Relaxed structures from a DFT study of an O vacancy near the interface of amorphous HfO2 on amorphous InGaZnO4

They can include metastable forms and reference structures, such as a clean host or a free molecule. Learned potentials proposed many of the starting structures, and made any amorphous part.

A reaction's end (Ga20H2Hf40In20O159Zn20), relaxed in r2SCAN:
261
Lattice="11 0 0 0 11 0 0 0 26.3517" pbc="T T T"
O 7.888 1.031 0.056
O 6.07 8.389 0.118
O 4.377 5.74 0.44
O 5.211 0.067 0.47
Ga 0.877 4.393 0.72
O 3.39 8.296 0.654
In 9.514 2.237 0.902
O 10.294 5.552 0.895
Zn 5.228 2.018 1.011
O 0.101 7.929 1.188
O 7.689 9.774 1.515
O 7.152 5.429 1.73
Zn 6.958 7.532 1.651
In 4.752 9.575 1.818
O 0.814 10.252 1.792
In 1.885 1.035 1.876
In 9.754 9.614 1.858
O 0.778 2.88 1.98
O 1.817 5.409 1.997
Zn 7.283 0.585 2.07
O 3.666 2.168 2.209
In 3.616 6.625 2.2
Ga 8.964 5.521 2.291
O 8.749 7.451 2.349
O 6.632 2.422 2.35
Ga 0.642 6.801 2.542
O 9.273 0.871 2.634
O 9.209 3.664 2.677
O 5.329 7.78 2.802
Zn 2.924 3.78 2.898
Zn 6.149 4.198 2.899
O 3.212 10.486 2.891
O 1.993 7.835 3.173
O 5.856 10.872 3.381
O 4.481 4.897 3.467
Ga 1.616 9.636 3.545
Zn 4.246 0.97 3.727
O 10.447 5.933 3.678
In 0.095 3.843 3.793
Zn 8.119 2.455 3.859
O 10.326 9.316 3.931
O 1.205 0.642 4.081
In 9.104 7.636 4.529
In 10.183 0.401 4.596
O 1.981 4.011 4.595
O 7.653 6.006 4.552
In 5.772 7.194 4.766
Ga 6.819 10.396 4.842
O 6.75 3.283 5.039
O 3.665 6.824 4.978
O 7.27 8.669 5.011
O 8.155 0.699 5.225
O 10.188 2.649 5.211
O 3.727 1.761 5.405
O 2.042 9.454 5.435
In 3.637 4.807 5.56
Ga 7.252 4.822 5.899
In 2.007 0.638 6.078
Zn 5.413 2.182 6.085
Ga 2.978 8.032 6.126
O 5.958 0.109 6.33
O 5.625 5.604 6.337
O 9.905 7.546 6.483
O 10.945 10.77 6.502
O 4.738 8.487 6.723
Zn 0.378 8.829 6.759
Ga 10.626 3.076 6.951
Ga 7.726 0.995 7.084
O 0.066 4.79 7.437
O 8.329 4.908 7.399
O 1.808 7.461 7.414
Ga 4.861 10.16 7.473
O 0.988 1.942 7.617
O 3.263 4.498 7.589
Ga 9.752 6.119 7.584
O 6.454 2.261 7.714
Zn 5.536 6.978 7.729
O 3.126 10.747 7.71
O 9.18 2.186 7.771
Zn 1.736 5.634 8.089
O 8.444 10.614 8.074
In 10.387 0.417 8.449
O 7.181 7.282 8.689
O 0.578 9.563 8.841
In 7.788 3.479 8.928
O 5.732 10.421 9.05
Zn 2.02 2.285 9.166
Ga 4.189 4.538 9.264
O 4.496 6.448 9.262
O 10.239 6.696 9.331
In 7.546 9.203 9.256
Ga 2.364 10.008 9.254
Zn 5.491 1.397 9.445
O 3.926 2.679 9.561
O 6.086 4.482 10.015
O 3.628 8.913 10.005
O 2.388 5.402 10.113
Ga 10.882 8.352 10.067
O 2.145 0.473 10.296
O 7.164 1.969 10.288
O 10.074 0.949 10.423
Ga 3.139 7.147 10.539
O 9.019 3.977 10.581
In 6.316 6.6 10.553
O 9.258 9.053 10.607
Ga 9.623 5.703 10.776
O 1.328 2.76 10.953
O 1.377 7.912 11.067
O 6.479 8.781 11.096
Ga 4.906 9.844 11.107
O 5.055 0.671 11.319
In 8.289 0.644 11.367
Zn 0.634 0.612 11.56
In 3.381 1.838 11.579
Ga 1.698 4.415 11.634
O 8.171 6.436 11.62
Zn 6.74 3.333 11.708
O 10.994 5.223 11.903
O 4.534 6.751 11.878
O 3.485 3.918 12.147
In 9.859 3.22 12.425
In 8.563 8.445 12.548
O 0.278 9.958 12.571
O 4.22 9.413 12.791
O 7.918 2.164 12.897
Ga 4.451 5.233 12.884
Ga 1.048 8.331 12.955
O 8.068 10.501 13.041
O 6.174 4.527 13.144
O 10.768 1.554 13.204
O 2.643 1.014 13.338
O 2.008 6.704 13.434
O 10.379 7.489 13.35
Zn 5.51 8.254 13.493
O 1.167 3.916 13.586
Zn 7.755 5.783 13.694
O 7.207 7.615 13.846
O 9.381 4.59 13.972
Zn 10.266 10.713 13.964
Hf 0.213 5.727 14.105
Zn 3.269 10.32 14.159
Hf 1.417 2.123 14.458
Hf 7.421 0.969 14.633
O 4.248 5.523 14.715
O 1.841 8.862 14.745
O 5.649 2.259 15.069
Hf 2.979 7.146 15.262
O 4.707 8.217 15.335
Hf 5.662 4.24 15.389
O 8.97 10.882 15.404
O 0.67 0.314 15.532
O 8.427 2.353 15.736
O 7.34 5.2 15.664
O 6.088 10.831 15.732
O 2.871 2.616 15.844
O 1.628 5.668 15.796
O 0.086 2.788 15.932
O 10.176 6.02 15.888
O 3.35 10.729 16.069
Hf 9.178 4.265 16.179
Hf 4.513 1.269 16.522
Hf 10.005 1.151 16.591
Hf 1.317 9.742 16.731
Hf 5.833 9.045 16.789
O 7.51 8.052 16.949
O 2.386 7.852 17.141
O 10.79 8.274 17.12
O 5.383 4.286 17.328
Hf 0.569 6.417 17.397
Hf 1.756 3.341 17.471
O 10.87 4.34 17.642
O 10.493 10.607 17.849
O 5.075 7.41 17.92
O 5.851 1.461 18.032
O 8.3 4.623 17.956
Hf 6.748 6.124 18.133
Hf 9.047 8.76 18.165
O 9.329 1.975 18.324
O 3.47 2.286 18.266
O 2.282 10.258 18.371
O 2.11 5.156 18.5
O 1.024 1.962 18.646
O 5.11 9.914 18.555
O 7.967 10.405 18.571
Hf 3.537 8.499 19.032
Hf 5.229 3.213 19.13
O 8.108 7.192 19.213
Hf 9.807 3.781 19.289
O 10.575 6.166 19.281
Hf 6.311 0.259 19.744
Hf 9.689 0.427 19.673
Hf 2.541 0.838 19.704
O 5.851 5.305 19.688
O 1.668 7.794 19.72
O 9.991 8.951 20.014
O 6.851 2.49 20.151
Hf 1.383 5.786 20.294
O 4.552 1.242 20.372
O 0.53 0.177 20.624
O 8.643 4.781 20.556
O 0.423 4.053 20.654
O 4.265 7.602 20.678
O 2.939 9.908 20.695
O 9.677 2.229 20.804
O 4.203 3.815 20.768
O 8.111 0.172 20.931
Hf 9.261 6.688 20.906
Hf 0.793 9.136 21.123
O 2.271 2.037 21.379
O 5.986 9.93 21.491
Hf 4.729 5.705 21.558
Hf 7.568 3.498 21.737
O 0.165 6.977 21.741
Hf 0.394 2.334 21.89
O 2.574 5.822 21.901
O 7.945 7.854 21.874
Hf 4.144 2.341 22.306
O 6.571 5.199 22.267
Hf 4.185 9.218 22.295
Hf 7.875 9.795 22.4
O 10.181 9.638 22.634
O 2.06 8.566 22.718
O 3.993 0.23 22.855
O 6.18 2.408 22.861
O 8.995 5.68 22.903
O 5.142 7.377 23.081
O 4.22 4.308 23.177
O 8.708 2.94 23.32
Hf 1.591 6.753 23.367
O 0.602 0.947 23.481
O 0.435 3.549 23.487
Hf 7.232 6.727 23.566
H 9.741 7.364 23.763
H 9.843 8.111 23.811
O 8.486 0.198 23.978
O 7.276 8.778 24.13
O 3.302 2.199 24.255
Hf 9.704 4.435 24.394
Hf 10.336 10.627 24.426
O 4.034 9.282 24.506
O 6.111 0.324 24.576
Hf 7.277 2.025 24.625
O 3.022 6.293 24.642
O 0.166 6.075 24.727
Hf 4.115 0.27 24.883
O 5.89 5.819 24.895
Hf 1.277 2.136 25.044
Hf 4.056 4.358 25.151
O 8.437 6.261 25.325
Hf 4.574 7.426 25.364
O 5.594 3.04 25.725
O 8.279 3.57 25.707
Hf 7.246 10.029 25.809
O 10.789 3.383 25.91
Hf 10.064 7.239 25.944
O 9.36 9.275 25.852
O 10.796 0.905 25.962
O 2.291 3.778 26.001
O 2.439 0.636 26.124
Zn 6.917 4.877 26.263
In 1.583 9.24 26.272

A reaction's end (Ga20H2Hf40In20O159Zn20), relaxed in r2SCAN:
261
Lattice="11 0 0 0 11 0 0 0 26.3517" pbc="T T T"
O 7.871 1.043 0.058
O 6.084 8.394 0.088
In 1.783 9.45 0.262
O 4.364 5.756 0.443
O 5.225 0.091 0.473
Ga 0.898 4.375 0.707
O 3.463 8.33 0.696
In 9.524 2.189 0.885
O 0.31 7.988 0.931
Zn 5.232 2.037 1.015
O 10.417 5.635 0.962
O 7.642 9.787 1.532
Zn 7.018 7.549 1.602
O 7.201 5.466 1.706
In 4.864 9.6 1.845
In 9.729 9.615 1.831
O 0.766 10.341 1.876
In 1.912 1.111 1.973
O 0.792 2.904 2.008
O 1.875 5.395 1.983
Zn 7.282 0.617 2.063
In 3.635 6.655 2.227
O 3.711 2.198 2.265
O 6.66 2.457 2.339
Ga 9.002 5.535 2.288
O 8.855 7.5 2.265
Ga 0.629 6.793 2.359
O 9.273 0.874 2.633
O 9.24 3.685 2.668
O 5.39 7.779 2.786
Zn 2.962 3.832 2.897
Zn 6.182 4.232 2.872
O 3.218 10.467 2.864
O 1.935 7.85 3.101
O 5.873 10.895 3.407
O 4.531 4.931 3.471
O 10.486 5.983 3.642
Ga 1.611 9.633 3.583
Zn 4.251 0.955 3.754
Zn 8.144 2.486 3.849
In 0.126 3.9 3.805
O 10.35 9.34 3.914
O 1.24 0.665 4.116
O 7.711 6.02 4.516
In 9.172 7.643 4.513
In 10.206 0.424 4.593
O 2.019 4.032 4.604
In 5.817 7.22 4.752
Ga 6.865 10.409 4.849
O 3.686 6.87 4.929
O 6.777 3.3 5.042
O 7.328 8.682 4.978
O 8.184 0.72 5.23
O 10.217 2.677 5.204
O 3.751 1.74 5.431
O 2.06 9.455 5.443
In 3.671 4.854 5.55
Ga 7.29 4.847 5.877
In 2.025 0.65 6.108
Zn 5.437 2.2 6.082
Ga 3.011 8.041 6.128
O 5.993 0.11 6.335
O 5.666 5.652 6.304
O 9.936 7.55 6.482
O 10.964 10.775 6.503
O 4.773 8.496 6.713
Zn 0.405 8.831 6.779
Ga 10.641 3.086 6.951
Ga 7.743 1.004 7.09
O 0.088 4.798 7.436
O 8.35 4.919 7.39
O 1.845 7.459 7.411
Ga 4.886 10.168 7.474
O 1.001 1.951 7.623
O 3.309 4.524 7.575
Ga 9.773 6.128 7.589
O 6.468 2.27 7.716
Zn 5.56 6.987 7.735
O 3.145 10.735 7.716
O 9.197 2.194 7.77
Zn 1.761 5.632 8.088
O 8.46 10.617 8.073
In 10.4 0.418 8.45
O 7.203 7.285 8.693
O 0.595 9.557 8.843
In 7.801 3.488 8.927
O 5.749 10.428 9.052
Zn 2.022 2.29 9.181
Ga 4.207 4.544 9.266
O 4.514 6.456 9.262
O 10.256 6.699 9.334
In 7.561 9.209 9.263
Ga 2.38 10.008 9.263
Zn 5.5 1.404 9.45
O 3.932 2.686 9.561
O 6.098 4.486 10.013
O 3.642 8.915 10.014
O 2.404 5.4 10.11
Ga 10.895 8.354 10.079
O 2.15 0.476 10.297
O 7.178 1.972 10.285
O 10.089 0.941 10.422
Ga 3.152 7.147 10.542
O 9.037 3.977 10.576
In 6.328 6.605 10.559
O 9.269 9.051 10.611
Ga 9.634 5.704 10.778
O 1.333 2.764 10.959
O 1.39 7.907 11.075
O 6.487 8.781 11.095
Ga 4.919 9.847 11.118
O 5.059 0.677 11.319
In 8.304 0.647 11.368
Zn 0.644 0.599 11.569
In 3.385 1.84 11.587
Ga 1.702 4.42 11.64
O 8.18 6.434 11.62
Zn 6.748 3.328 11.711
O 0.001 5.227 11.907
O 4.539 6.749 11.881
O 3.484 3.918 12.155
In 9.869 3.219 12.43
In 8.568 8.441 12.554
O 0.276 9.94 12.569
O 4.233 9.417 12.799
O 7.924 2.16 12.894
Ga 4.456 5.232 12.889
Ga 1.049 8.315 12.966
O 8.057 10.494 13.031
O 6.177 4.521 13.143
O 10.766 1.54 13.197
O 2.635 0.999 13.332
O 2.004 6.683 13.446
O 10.378 7.479 13.366
Zn 5.512 8.251 13.507
O 1.155 3.903 13.588
Zn 7.756 5.775 13.706
O 7.207 7.605 13.844
O 9.377 4.584 13.975
Zn 10.27 10.703 13.964
Hf 0.207 5.712 14.123
Zn 3.266 10.309 14.167
Hf 1.413 2.109 14.46
Hf 7.414 0.953 14.628
O 4.247 5.51 14.719
O 1.84 8.845 14.746
O 5.643 2.243 15.058
Hf 2.973 7.123 15.274
O 4.696 8.204 15.337
Hf 5.656 4.221 15.391
O 8.965 10.869 15.394
O 0.665 0.299 15.526
O 8.418 2.339 15.729
O 7.33 5.184 15.671
O 6.082 10.815 15.73
O 2.865 2.607 15.839
O 1.622 5.643 15.816
O 0.077 2.778 15.924
O 10.171 5.999 15.905
O 3.344 10.717 16.074
Hf 9.169 4.248 16.193
Hf 4.506 1.258 16.517
Hf 9.996 1.14 16.586
Hf 1.294 9.717 16.727
Hf 5.816 9.033 16.795
O 7.486 8.027 16.931
O 2.375 7.831 17.144
O 10.782 8.246 17.119
O 5.363 4.257 17.326
Hf 0.566 6.394 17.427
Hf 1.741 3.328 17.468
O 10.856 4.312 17.651
O 10.465 10.581 17.831
O 5.058 7.387 17.922
O 5.824 1.444 18.036
O 8.283 4.596 17.964
Hf 6.723 6.093 18.139
Hf 9.021 8.734 18.141
O 9.306 1.954 18.311
O 3.446 2.268 18.263
O 2.25 10.227 18.368
O 2.091 5.127 18.528
O 1.005 1.931 18.621
O 5.079 9.892 18.557
O 7.933 10.374 18.559
Hf 3.517 8.469 19.033
Hf 5.19 3.196 19.14
O 8.09 7.163 19.197
Hf 9.793 3.758 19.305
O 10.556 6.116 19.298
Hf 9.647 0.396 19.653
Hf 2.52 0.816 19.685
O 5.822 5.273 19.693
O 1.643 7.754 19.707
Hf 6.274 0.228 19.753
O 9.966 8.909 19.975
O 6.813 2.48 20.153
Hf 1.353 5.741 20.334
O 4.524 1.239 20.371
O 0.5 0.153 20.606
O 8.625 4.761 20.571
O 0.403 4.005 20.691
O 4.232 7.573 20.686
O 2.923 9.887 20.677
O 9.665 2.181 20.774
O 4.152 3.814 20.782
O 8.069 0.158 20.914
Hf 9.229 6.683 20.91
Hf 0.773 9.105 21.082
O 2.243 1.995 21.367
O 5.949 9.911 21.479
Hf 4.666 5.697 21.582
Hf 7.496 3.508 21.727
O 0.128 6.977 21.73
Hf 0.36 2.227 21.882
O 7.879 7.829 21.852
O 2.515 5.854 21.956
Hf 4.096 2.323 22.314
O 6.513 5.2 22.273
Hf 4.151 9.22 22.298
Hf 7.882 9.777 22.395
O 10.059 9.622 22.524
O 2.001 8.611 22.712
O 3.994 0.221 22.855
O 6.129 2.405 22.872
O 8.96 5.683 22.909
O 5.102 7.397 23.111
O 4.155 4.301 23.204
O 8.67 2.898 23.259
Hf 1.474 6.806 23.408
O 0.602 0.837 23.467
O 0.379 3.413 23.506
Hf 7.223 6.721 23.56
O 8.506 0.14 24.016
O 7.328 8.749 24.136
O 3.24 2.14 24.248
Hf 9.686 4.385 24.346
H 10.947 8.202 24.371
Hf 10.378 10.433 24.37
O 3.992 9.299 24.533
O 6.112 0.292 24.556
Hf 7.28 1.995 24.59
O 0.12 5.911 24.709
O 2.939 6.369 24.683
Hf 4.121 0.282 24.89
O 5.863 5.815 24.886
Hf 1.213 2.072 25.037
H 1.244 9.649 24.97
Hf 4.03 4.366 25.174
O 8.423 6.284 25.322
Hf 4.562 7.432 25.341
O 8.242 3.573 25.645
O 5.55 3.026 25.712
Hf 10.075 7.24 25.84
Hf 7.267 10.033 25.792
O 10.771 0.838 25.918
O 10.75 3.367 25.947
O 9.369 9.281 25.924
O 2.272 3.732 25.985
O 2.468 0.637 26.228
Zn 6.922 4.895 26.239

A reaction's end (Ga20H2Hf40In20O159Zn20), relaxed in r2SCAN:
261
Lattice="11 0 0 0 11 0 0 0 26.3517" pbc="T T T"
O 7.944 0.996 0.026
O 6.024 8.37 0.132
O 5.307 0.036 0.439
O 4.378 5.704 0.454
Ga 0.873 4.378 0.672
O 3.403 8.238 0.701
In 9.585 2.239 0.842
O 10.271 5.401 0.836
Zn 5.214 1.99 1.011
O 0.201 7.871 1.19
Zn 6.856 7.34 1.567
O 7.694 9.772 1.558
O 7.098 5.303 1.758
O 8.761 7.331 1.777
In 4.814 9.537 1.801
In 9.781 9.714 1.837
In 1.878 0.999 1.914
O 0.714 2.835 1.9
O 0.859 10.186 1.898
O 1.789 5.363 2.014
Zn 7.317 0.588 2.068
O 3.658 2.152 2.227
Ga 8.937 5.441 2.219
In 3.615 6.585 2.205
O 6.598 2.357 2.383
O 9.328 0.852 2.614
Ga 0.667 6.789 2.578
O 9.2 3.619 2.685
O 5.346 7.725 2.808
Zn 2.914 3.763 2.897
O 3.283 10.465 2.89
Zn 6.122 4.117 2.977
O 2.027 7.778 3.243
O 5.873 10.836 3.384
O 4.457 4.867 3.499
O 10.352 5.973 3.614
Ga 1.744 9.598 3.554
Zn 4.297 0.967 3.728
In 0.074 3.823 3.748
Zn 8.139 2.416 3.871
O 10.162 9.265 3.905
O 1.233 0.632 4.097
O 7.672 6.028 4.503
In 10.203 0.361 4.591
O 1.935 4.013 4.578
In 9.102 7.61 4.595
In 5.755 7.197 4.783
Ga 6.843 10.38 4.838
O 6.761 3.307 5.01
O 3.665 6.799 5.028
O 7.271 8.648 5.027
O 8.169 0.698 5.213
O 10.197 2.637 5.197
O 3.744 1.792 5.391
O 2.07 9.447 5.442
In 3.62 4.776 5.562
Ga 7.282 4.84 5.875
In 2.027 0.646 6.083
Zn 5.429 2.191 6.086
Ga 2.991 8.022 6.163
O 5.972 0.11 6.318
O 5.66 5.607 6.327
O 9.933 7.533 6.515
O 10.96 10.754 6.495
O 4.755 8.487 6.731
Zn 0.393 8.827 6.801
Ga 10.639 3.071 6.934
Ga 7.739 0.989 7.078
O 0.085 4.778 7.443
O 8.352 4.903 7.378
O 1.816 7.466 7.448
Ga 4.879 10.164 7.473
O 0.999 1.936 7.607
O 3.272 4.494 7.587
Ga 9.774 6.103 7.611
O 6.474 2.264 7.703
Zn 5.562 6.97 7.731
O 3.14 10.748 7.708
O 9.193 2.183 7.761
O 8.461 10.599 8.049
Zn 1.746 5.631 8.112
In 10.392 0.419 8.447
O 7.201 7.282 8.693
O 0.584 9.572 8.842
In 7.8 3.478 8.925
O 5.754 10.436 9.041
Zn 2.024 2.289 9.164
Ga 4.206 4.538 9.264
O 4.504 6.448 9.252
O 10.255 6.698 9.341
In 7.558 9.21 9.259
Ga 2.374 10.013 9.258
Zn 5.5 1.403 9.451
O 3.933 2.68 9.553
O 6.098 4.484 9.997
O 3.648 8.92 9.992
O 2.392 5.412 10.107
Ga 10.888 8.361 10.074
O 2.142 0.478 10.295
O 7.175 1.969 10.291
O 10.072 0.949 10.42
Ga 3.148 7.156 10.534
O 9.031 3.984 10.57
In 6.323 6.605 10.555
O 9.264 9.059 10.607
Ga 9.625 5.71 10.784
O 1.33 2.768 10.941
O 1.395 7.943 11.058
O 6.487 8.792 11.092
Ga 4.914 9.85 11.112
O 5.052 0.677 11.314
In 8.299 0.65 11.392
Zn 0.631 0.61 11.563
In 3.377 1.843 11.58
Ga 1.703 4.421 11.63
O 8.172 6.443 11.62
Zn 6.737 3.326 11.712
O 0.002 5.23 11.894
O 4.539 6.758 11.865
O 3.492 3.927 12.126
In 9.866 3.224 12.42
In 8.577 8.46 12.559
O 0.26 9.967 12.579
O 4.223 9.418 12.789
O 7.922 2.172 12.909
Ga 4.446 5.244 12.878
Ga 1.055 8.349 12.953
O 6.167 4.533 13.124
O 8.079 10.508 13.065
O 10.77 1.557 13.196
O 2.635 1.02 13.335
O 10.386 7.496 13.327
O 2.015 6.721 13.409
Zn 5.52 8.271 13.501
O 1.175 3.92 13.573
Zn 7.748 5.785 13.677
O 7.213 7.624 13.842
O 9.386 4.593 13.957
Zn 10.281 10.726 14.003
Hf 0.216 5.739 14.089
Zn 3.269 10.33 14.155
Hf 1.405 2.13 14.46
Hf 7.433 0.984 14.666
O 4.24 5.535 14.703
O 1.839 8.883 14.734
O 5.643 2.27 15.08
Hf 2.976 7.166 15.249
O 4.714 8.228 15.33
Hf 5.649 4.252 15.39
O 8.986 10.916 15.442
O 0.665 0.321 15.561
O 7.332 5.203 15.623
O 6.095 10.846 15.741
O 8.425 2.368 15.781
O 2.861 2.635 15.84
O 1.605 5.704 15.757
O 0.078 2.796 15.918
O 10.153 6.051 15.855
O 3.352 10.743 16.06
Hf 9.163 4.291 16.157
Hf 4.485 1.291 16.529
Hf 10.017 1.173 16.66
Hf 5.84 9.062 16.785
Hf 1.326 9.755 16.752
O 7.526 8.097 16.974
O 2.39 7.883 17.115
O 10.783 8.312 17.121
O 5.379 4.299 17.323
Hf 0.534 6.438 17.368
Hf 1.735 3.346 17.465
O 10.834 4.353 17.609
O 8.27 4.675 17.938
O 5.061 7.422 17.91
O 10.463 10.614 17.919
O 5.826 1.463 18.038
Hf 6.733 6.16 18.165
Hf 9.059 8.793 18.222
O 3.448 2.328 18.275
O 9.314 2.006 18.386
O 2.099 5.195 18.417
O 2.331 10.274 18.377
O 1.006 1.885 18.549
O 5.129 9.914 18.559
O 7.972 10.436 18.641
Hf 3.543 8.507 19.021
Hf 5.211 3.216 19.114
O 10.526 6.208 19.229
Hf 9.753 3.859 19.271
O 8.044 7.236 19.253
Hf 6.29 0.27 19.738
Hf 2.438 0.833 19.748
O 5.818 5.308 19.692
O 1.681 7.801 19.655
Hf 9.686 0.484 19.758
O 6.838 2.478 20.147
O 9.977 8.871 20.097
Hf 1.386 5.846 20.218
O 4.491 1.222 20.373
O 0.475 4.059 20.421
O 0.522 0.101 20.581
O 8.649 4.847 20.599
O 4.261 7.599 20.676
O 2.868 9.888 20.75
O 4.23 3.773 20.775
O 9.682 2.319 20.88
Hf 9.238 6.811 20.938
O 8.104 0.16 21.012
Hf 0.816 9.085 21.191
O 2.182 2.066 21.459
Hf 4.701 5.68 21.547
O 5.876 9.951 21.474
Hf 7.564 3.516 21.724
O 0.18 6.937 21.679
O 2.579 5.711 21.802
O 7.895 7.993 21.905
Hf 0.361 2.721 21.979
Hf 4.139 2.294 22.28
O 6.554 5.199 22.269
Hf 4.073 9.125 22.318
Hf 7.584 9.885 22.488
O 2.132 8.297 22.702
O 10.572 9.555 22.818
O 4.018 0.198 22.857
O 6.215 2.381 22.87
O 8.972 5.872 22.907
O 5.115 7.368 23.096
O 0.438 4.3 23.229
O 4.212 4.257 23.172
O 8.729 3.106 23.342
Hf 1.462 6.465 23.348
O 0.347 1.405 23.586
Hf 7.21 6.744 23.559
H 1.848 10.805 23.555
O 8.572 0.249 23.911
H 1.777 10.201 24.009
O 7.308 8.745 24.228
O 3.305 2.146 24.251
Hf 9.68 4.642 24.449
Hf 10.395 10.665 24.417
O 6.199 0.238 24.485
O 4.029 9.263 24.536
Hf 7.367 2.012 24.599
O 2.969 6.212 24.643
O 10.987 6.391 24.807
Hf 4.194 0.237 24.872
O 5.844 5.781 24.896
Hf 4.091 4.327 25.136
Hf 1.423 2.053 25.202
O 8.346 6.186 25.317
Hf 4.513 7.377 25.361
O 5.617 2.978 25.712
O 10.882 3.386 25.706
O 8.325 3.524 25.775
O 9.375 9.325 25.878
Hf 7.244 10.007 25.869
O 10.942 0.838 26.115
O 2.353 3.744 26.056
O 2.588 0.657 26.219
Hf 9.822 7.286 26.191
Zn 6.878 4.784 26.258
In 1.587 9.161 26.297
